Relaxed crystal structures

NiHf2Te2 (P-3m1), relaxed in r2SCAN+rVV10:
{"group": "P-3m1", "cell": {"a": 3.851, "c": 9.664}, "sites": [["Ni", "1a", 0, 0, 0], ["Hf", "2d", "1/3", "2/3", 0.1428], ["Te", "2d", "2/3", "1/3", 0.3304]]}

NiHfTe (P4/nmm), relaxed in r2SCAN+rVV10:
{"group": "P4/nmm", "origin": 2, "cell": {"a": 3.631, "c": 9.451}, "sites": [["Ni", "2a", 0.75, 0.25, 0], ["Hf", "2c", 0.25, 0.25, 0.1985], ["Te", "2c", 0.25, 0.25, 0.6516]]}

NiRuTaTe2 (Pnma), relaxed in r2SCAN+rVV10:
{"group": "Pnma", "cell": {"a": 6.857, "b": 3.283, "c": 17.923}, "sites": [["Ta", "4c", 0.1052, 0.25, 0.2711], ["Ni", "4c", 0.4078, 0.75, 0.3203], ["Ru", "4c", 0.7927, 0.75, 0.3187], ["Te", "4c", 0.1105, 0.75, 0.4057], ["Te", "4c", 0.5903, 0.25, 0.406]]}

NiIrTaTe2 (Pnma), relaxed in r2SCAN+rVV10:
{"group": "Pnma", "cell": {"a": 6.696, "b": 3.52, "c": 17.441}, "sites": [["Ta", "4c", 0.1002, 0.25, 0.2736], ["Ni", "4c", 0.4027, 0.75, 0.3215], ["Ir", "4c", 0.7894, 0.75, 0.3167], ["Te", "4c", 0.1068, 0.75, 0.4078], ["Te", "4c", 0.5812, 0.25, 0.4029]]}

Ni4RuTa3Te4 (P2/m), relaxed in r2SCAN+rVV10:
{"group": "P2/m", "cell": {"a": 6.354, "b": 3.529, "c": 20.554, "beta": 96.63}, "sites": [["Ru", "1b", 0, 0.5, 0], ["Ru", "1e", 0.5, 0.5, 0], ["Ta", "2m", 0.7837, 0, 0.0906], ["Ta", "2m", 0.2708, 0, 0.0556], ["Ni", "2n", 0.0991, 0.5, 0.1275], ["Ni", "2n", 0.4953, 0.5, 0.1281], ["Te", "2n", 0.8262, 0.5, 0.2029], ["Te", "2m", 0.3209, 0, 0.1957], ["Ta", "2n", 0.2584, 0.5, 0.5224], ["Ni", "2m", 0.575, 0, 0.5558], ["Ni", "2m", 0.9668, 0, 0.556], ["Te", "2m", 0.3007, 0, 0.6337], ["Te", "2n", 0.7943, 0.5, 0.621]]}

Ta3Ni4WTe4 (P2/m), relaxed in r2SCAN+rVV10:
{"group": "P2/m", "cell": {"a": 6.515, "b": 3.417, "c": 20.947, "beta": 96.66}, "sites": [["W", "1b", 0, 0.5, 0], ["W", "1e", 0.5, 0.5, 0], ["Ta", "2m", 0.7816, 0, 0.0852], ["Ta", "2m", 0.2738, 0, 0.0635], ["Ni", "2n", 0.1019, 0.5, 0.1329], ["Ni", "2n", 0.4968, 0.5, 0.1333], ["Te", "2n", 0.8262, 0.5, 0.2029], ["Te", "2m", 0.3239, 0, 0.2029], ["Ta", "2n", 0.2575, 0.5, 0.5204], ["Ni", "2m", 0.5756, 0, 0.5552], ["Ni", "2m", 0.9659, 0, 0.5553], ["Te", "2m", 0.2992, 0, 0.6305], ["Te", "2n", 0.7952, 0.5, 0.6221]]}

NiRuTaTe2 (P21/m), relaxed in r2SCAN+rVV10:
{"group": "P2_1/m", "cell": {"a": 6.848, "b": 6.665, "c": 9.075, "beta": 98.48}, "sites": [["Ta", "4f", 0.758, 0.0011, 0.0409], ["Ru", "2e", 0.0803, 0.25, 0.1332], ["Ru", "2e", 0.4718, 0.25, 0.1336], ["Ni", "2e", 0.0911, 0.75, 0.1433], ["Ni", "2e", 0.4649, 0.75, 0.1434], ["Te", "2e", 0.8117, 0.25, 0.3137], ["Te", "2e", 0.8088, 0.75, 0.301], ["Te", "4f", 0.3101, 0.9982, 0.3095]]}

Co2TaTe2 (P2/m), no spin, relaxed in r2SCAN+rVV10:
{"group": "P2/m", "cell": {"a": 6.483, "b": 3.38, "c": 8.88, "beta": 97.9}, "sites": [["Co", "2m", 0.0351, 0, 0.3664], ["Co", "2m", 0.415, 0, 0.3665], ["Ta", "2n", 0.2572, 0.5, 0.5383], ["Te", "2m", 0.3074, 0, 0.8052], ["Te", "2n", 0.1941, 0.5, 0.201]]}

Ni4RuTa3Te4 (P2/m), relaxed in r2SCAN+rVV10:
{"group": "P2/m", "cell": {"a": 6.368, "b": 7.052, "c": 20.554, "beta": 96.7}, "sites": [["Ni", "2m", 0.0331, 0, 0.444], ["Ni", "2m", 0.4246, 0, 0.4442], ["Ni", "2n", 0.033, 0.5, 0.444], ["Ni", "2n", 0.4246, 0.5, 0.4442], ["Ni", "4o", 0.0992, 0.2456, 0.1273], ["Ni", "4o", 0.4965, 0.2547, 0.1279], ["Ru", "2i", 0, 0.2234, 0], ["Ru", "2j", 0.5, 0.2761, 0], ["Ta", "2m", 0.2099, 0, 0.9095], ["Ta", "2m", 0.2951, 0, 0.0549], ["Ta", "2n", 0.2217, 0.5, 0.9095], ["Ta", "2n", 0.2466, 0.5, 0.0548], ["Ta", "4o", 0.2584, 0.25, 0.5222], ["Te", "2m", 0.301, 0, 0.6335], ["Te", "2m", 0.326, 0, 0.1953], ["Te", "2n", 0.3011, 0.5, 0.6336], ["Te", "2n", 0.3173, 0.5, 0.1953], ["Te", "4o", 0.1728, 0.25, 0.7968], ["Te", "4o", 0.2053, 0.25, 0.3788]]}

Ni4OsTa3Te4 (P2/m), relaxed in r2SCAN+rVV10:
{"group": "P2/m", "cell": {"a": 6.361, "b": 3.533, "c": 20.546, "beta": 96.58}, "sites": [["Os", "1b", 0, 0.5, 0], ["Os", "1e", 0.5, 0.5, 0], ["Ta", "2m", 0.7828, 0, 0.0891], ["Ta", "2m", 0.2713, 0, 0.0575], ["Ni", "2n", 0.0987, 0.5, 0.1283], ["Ni", "2n", 0.4954, 0.5, 0.1288], ["Te", "2n", 0.8255, 0.5, 0.2026], ["Te", "2m", 0.3204, 0, 0.1967], ["Ta", "2n", 0.2583, 0.5, 0.5224], ["Ni", "2m", 0.575, 0, 0.5558], ["Ni", "2m", 0.9666, 0, 0.556], ["Te", "2m", 0.3002, 0, 0.6336], ["Te", "2n", 0.794, 0.5, 0.6209]]}

Ni12OsTa7Te12 (P2/m), relaxed in r2SCAN+rVV10:
{"group": "P2/m", "cell": {"a": 6.383, "b": 3.555, "c": 55.124, "beta": 92.44}, "sites": [["Os", "1b", 0, 0.5, 0], ["Os", "1e", 0.5, 0.5, 0], ["Ta", "2m", 0.7621, 0, 0.033], ["Ta", "2m", 0.2579, 0, 0.0211], ["Ni", "2n", 0.0691, 0.5, 0.0474], ["Ni", "2n", 0.465, 0.5, 0.0476], ["Te", "2n", 0.7781, 0.5, 0.0748], ["Te", "2m", 0.2744, 0, 0.0726], ["Ta", "2n", 0.1361, 0.5, 0.1927], ["Ta", "2n", 0.63, 0.5, 0.1761], ["Ni", "2m", 0.4463, 0, 0.2053], ["Ni", "2m", 0.8368, 0, 0.2048], ["Ni", "2m", 0.3219, 0, 0.1639], ["Ni", "2m", 0.9311, 0, 0.1635], ["Te", "2m", 0.1507, 0, 0.2337], ["Te", "2m", 0.6149, 0, 0.1351], ["Te", "2n", 0.6526, 0.5, 0.229], ["Te", "2n", 0.1193, 0.5, 0.1398], ["Ta", "2m", 0.8874, 0, 0.3504], ["Ta", "2m", 0.3813, 0, 0.3338], ["Ni", "2n", 0.1955, 0.5, 0.3625], ["Ni", "2n", 0.5862, 0.5, 0.363], ["Ni", "2n", 0.0708, 0.5, 0.3212], ["Ni", "2n", 0.6805, 0.5, 0.3217], ["Te", "2n", 0.9028, 0.5, 0.3914], ["Te", "2n", 0.3666, 0.5, 0.2928], ["Te", "2m", 0.3974, 0, 0.3867], ["Te", "2m", 0.8646, 0, 0.2975], ["Ta", "2n", 0.2531, 0.5, 0.5083], ["Ni", "2m", 0.5626, 0, 0.5206], ["Ni", "2m", 0.9532, 0, 0.5207], ["Te", "2m", 0.2693, 0, 0.5493], ["Te", "2n", 0.7651, 0.5, 0.5446]]}

NiPtTaTe2 (Pnma), relaxed in r2SCAN+rVV10:
{"group": "Pnma", "cell": {"a": 6.717, "b": 3.599, "c": 17.354}, "sites": [["Ta", "4c", 0.0991, 0.25, 0.2765], ["Ni", "4c", 0.3977, 0.75, 0.3199], ["Pt", "4c", 0.7895, 0.75, 0.3178], ["Te", "4c", 0.1065, 0.75, 0.4086], ["Te", "4c", 0.5707, 0.25, 0.3992]]}

Ni12OsTa7Te12 (P2/m), relaxed in r2SCAN+rVV10:
{"group": "P2/m", "cell": {"a": 6.41, "b": 3.525, "c": 55.32, "beta": 89.05}, "sites": [["Os", "2n", 0.2365, 0.5, -0.0001], ["Ta", "2m", 0.9957, 0, 0.0303], ["Ta", "2m", 0.4975, 0, 0.0245], ["Ni", "2n", 0.294, 0.5, 0.048], ["Ni", "2n", 0.6914, 0.5, 0.0484], ["Te", "2n", 0.9902, 0.5, 0.0746], ["Te", "2m", 0.4867, 0, 0.0746], ["Ta", "2n", 0.2932, 0.5, 0.1929], ["Ta", "2n", 0.7955, 0.5, 0.1767], ["Ni", "2m", 0.5967, 0, 0.2056], ["Ni", "2m", 0.9874, 0, 0.2052], ["Ni", "2m", 0.4935, 0, 0.1644], ["Ni", "2m", 0.1028, 0, 0.164], ["Te", "2m", 0.2867, 0, 0.2339], ["Te", "2m", 0.8015, 0, 0.1357], ["Te", "2n", 0.7906, 0.5, 0.2295], ["Te", "2n", 0.3026, 0.5, 0.1401], ["Ta", "2m", 0.9644, 0, 0.3505], ["Ta", "2m", 0.4667, 0, 0.3343], ["Ni", "2n", 0.2664, 0.5, 0.3627], ["Ni", "2n", 0.6569, 0.5, 0.3632], ["Ni", "2n", 0.1629, 0.5, 0.3215], ["Ni", "2n", 0.7723, 0.5, 0.322], ["Te", "2n", 0.959, 0.5, 0.3914], ["Te", "2n", 0.473, 0.5, 0.2933], ["Te", "2m", 0.4562, 0, 0.3871], ["Te", "2m", 0.9689, 0, 0.2976], ["Ta", "2n", 0.2488, 0.5, 0.5081], ["Ni", "2m", 0.5521, 0, 0.5206], ["Ni", "2m", 0.9426, 0, 0.5207], ["Te", "2m", 0.2442, 0, 0.5491], ["Te", "2n", 0.7424, 0.5, 0.5447]]}

NiIrTaTe2 (P63mc), relaxed in r2SCAN+rVV10:
{"group": "P6_3mc", "cell": {"a": 3.948, "c": 15.701}, "sites": [["Ni", "2a", 0, 0, 0.175], ["Ir", "2a", 0, 0, 0.3328], ["Ta", "2b", "1/3", "2/3", 0.2513], ["Te", "2b", "1/3", "2/3", 0.6057], ["Te", "2b", "1/3", "2/3", 0.9211]]}

Ni7IrTa4Te8 (Cm), relaxed in r2SCAN+rVV10:
{"group": "Cm", "cell": {"a": 17.803, "b": 3.552, "c": 12.963, "beta": 102.98}, "sites": [["Ta", "2a", 0.0254, 0, 0.3838], ["Ta", "2a", 0.0253, 0, 0.8792], ["Ta", "2a", 0.9779, 0, 0.1182], ["Ta", "2a", 0.9728, 0, 0.6146], ["Ir", "2a", 0.5683, 0, 0.0486], ["Ni", "2a", 0.5688, 0, 0.2462], ["Ni", "2a", 0.5645, 0, 0.5467], ["Ni", "2a", 0.5645, 0, 0.7398], ["Ni", "2a", 0.4359, 0, 0.2586], ["Ni", "2a", 0.4333, 0, 0.4512], ["Ni", "2a", 0.4337, 0, 0.7547], ["Ni", "2a", 0.4302, 0, 0.9475], ["Te", "2a", 0.6558, 0, 0.4258], ["Te", "2a", 0.6596, 0, 0.9141], ["Te", "2a", 0.346, 0, 0.0778], ["Te", "2a", 0.3434, 0, 0.5756], ["Te", "2a", 0.1538, 0, 0.1842], ["Te", "2a", 0.1402, 0, 0.6668], ["Te", "2a", 0.8583, 0, 0.3298], ["Te", "2a", 0.8569, 0, 0.8262]]}

Ni7IrTa4Te8 (Cm), relaxed in r2SCAN:
{"group": "Cm", "cell": {"a": 18.419, "b": 3.568, "c": 13.014, "beta": 102.49}, "sites": [["Ta", "2a", 0.0243, 0, 0.3835], ["Ta", "2a", 0.0241, 0, 0.8787], ["Ta", "2a", 0.9788, 0, 0.1184], ["Ta", "2a", 0.9729, 0, 0.6145], ["Ir", "2a", 0.5656, 0, 0.0475], ["Ni", "2a", 0.5668, 0, 0.2451], ["Ni", "2a", 0.5616, 0, 0.5456], ["Ni", "2a", 0.5616, 0, 0.7387], ["Ni", "2a", 0.4382, 0, 0.2595], ["Ni", "2a", 0.435, 0, 0.4516], ["Ni", "2a", 0.4352, 0, 0.7551], ["Ni", "2a", 0.4324, 0, 0.948], ["Te", "2a", 0.6502, 0, 0.424], ["Te", "2a", 0.6536, 0, 0.9116], ["Te", "2a", 0.3515, 0, 0.0795], ["Te", "2a", 0.3481, 0, 0.5769], ["Te", "2a", 0.1484, 0, 0.1814], ["Te", "2a", 0.1343, 0, 0.6641], ["Te", "2a", 0.8631, 0, 0.3315], ["Te", "2a", 0.8616, 0, 0.8285]]}

Ni11IrTa6Te12 (Cm), relaxed in r2SCAN+rVV10:
{"group": "Cm", "cell": {"a": 17.809, "b": 3.554, "c": 19.377, "beta": 102.95}, "sites": [["Ta", "2a", 0.9779, 0, 0.0791], ["Ta", "2a", 0.0252, 0, 0.2569], ["Ta", "2a", 0.0235, 0, 0.5873], ["Ta", "2a", 0.9723, 0, 0.4111], ["Ta", "2a", 0.9718, 0, 0.7421], ["Ta", "2a", 0.025, 0, 0.9189], ["Ir", "2a", 0.5682, 0, 0.0324], ["Ni", "2a", 0.5687, 0, 0.1645], ["Ni", "2a", 0.564, 0, 0.3658], ["Ni", "2a", 0.5634, 0, 0.6962], ["Ni", "2a", 0.5633, 0, 0.4947], ["Ni", "2a", 0.5636, 0, 0.8256], ["Ni", "2a", 0.4359, 0, 0.1729], ["Ni", "2a", 0.433, 0, 0.3015], ["Ni", "2a", 0.4317, 0, 0.6332], ["Ni", "2a", 0.4324, 0, 0.504], ["Ni", "2a", 0.4331, 0, 0.8361], ["Ni", "2a", 0.4301, 0, 0.9651], ["Te", "2a", 0.6553, 0, 0.2848], ["Te", "2a", 0.6537, 0, 0.6139], ["Te", "2a", 0.659, 0, 0.9419], ["Te", "2a", 0.346, 0, 0.0521], ["Te", "2a", 0.3427, 0, 0.3841], ["Te", "2a", 0.3423, 0, 0.7168], ["Te", "2a", 0.1536, 0, 0.123], ["Te", "2a", 0.1399, 0, 0.4469], ["Te", "2a", 0.139, 0, 0.7761], ["Te", "2a", 0.8582, 0, 0.2202], ["Te", "2a", 0.8559, 0, 0.5524], ["Te", "2a", 0.8566, 0, 0.8843]]}

Ni11IrTa6Te12 (Cm), relaxed in r2SCAN+rVV10:
{"group": "Cm", "cell": {"a": 17.813, "b": 10.636, "c": 6.477, "beta": 102.99}, "sites": [["Ta", "4b", 0.0254, 0.1658, 0.764], ["Ta", "2a", 0.0269, 0.5, 0.7665], ["Ta", "4b", 0.9761, 0.1673, 0.2347], ["Ta", "2a", 0.9763, 0.5, 0.2354], ["Ir", "2a", 0.0654, 0, 0.0946], ["Ni", "4b", 0.0686, 0.335, 0.1001], ["Ni", "2a", 0.0688, 0, 0.4913], ["Ni", "4b", 0.066, 0.3311, 0.4847], ["Ni", "2a", 0.9357, 0, 0.5136], ["Ni", "4b", 0.9353, 0.3374, 0.5165], ["Ni", "2a", 0.928, 0, 0.8955], ["Ni", "4b", 0.9363, 0.3312, 0.9059], ["Te", "2a", 0.1609, 0, 0.8387], ["Te", "4b", 0.1559, 0.3331, 0.8463], ["Te", "2a", 0.845, 0, 0.1565], ["Te", "4b", 0.8461, 0.334, 0.1551], ["Te", "4b", 0.1489, 0.17, 0.3537], ["Te", "2a", 0.1437, 0.5, 0.3468], ["Te", "4b", 0.8581, 0.1682, 0.6553], ["Te", "2a", 0.8588, 0.5, 0.6672]]}
